Relaxed structures: bilayer CrPSe3

The layers stand free in vacuum.

One layer alone (2 Cr, 2 P and 6 Se atoms), relaxed in r2SCAN+rVV10:
10
Lattice="6.3556 -0.0025 0 -3.1719 5.5075 0 0 0 25.92" pbc="T T F"
P 0.528 0.913 14.558
Se 2.988 0.913 14.651
Se -0.699 3.045 14.651
Se 2.479 4.287 14.651
Cr 3.708 2.747 16.162
Cr 0.532 4.584 16.162
P 0.528 0.913 16.813
Se 4.812 0.911 17.654
Se 1.565 2.707 17.654
Se -1.61 4.625 17.654
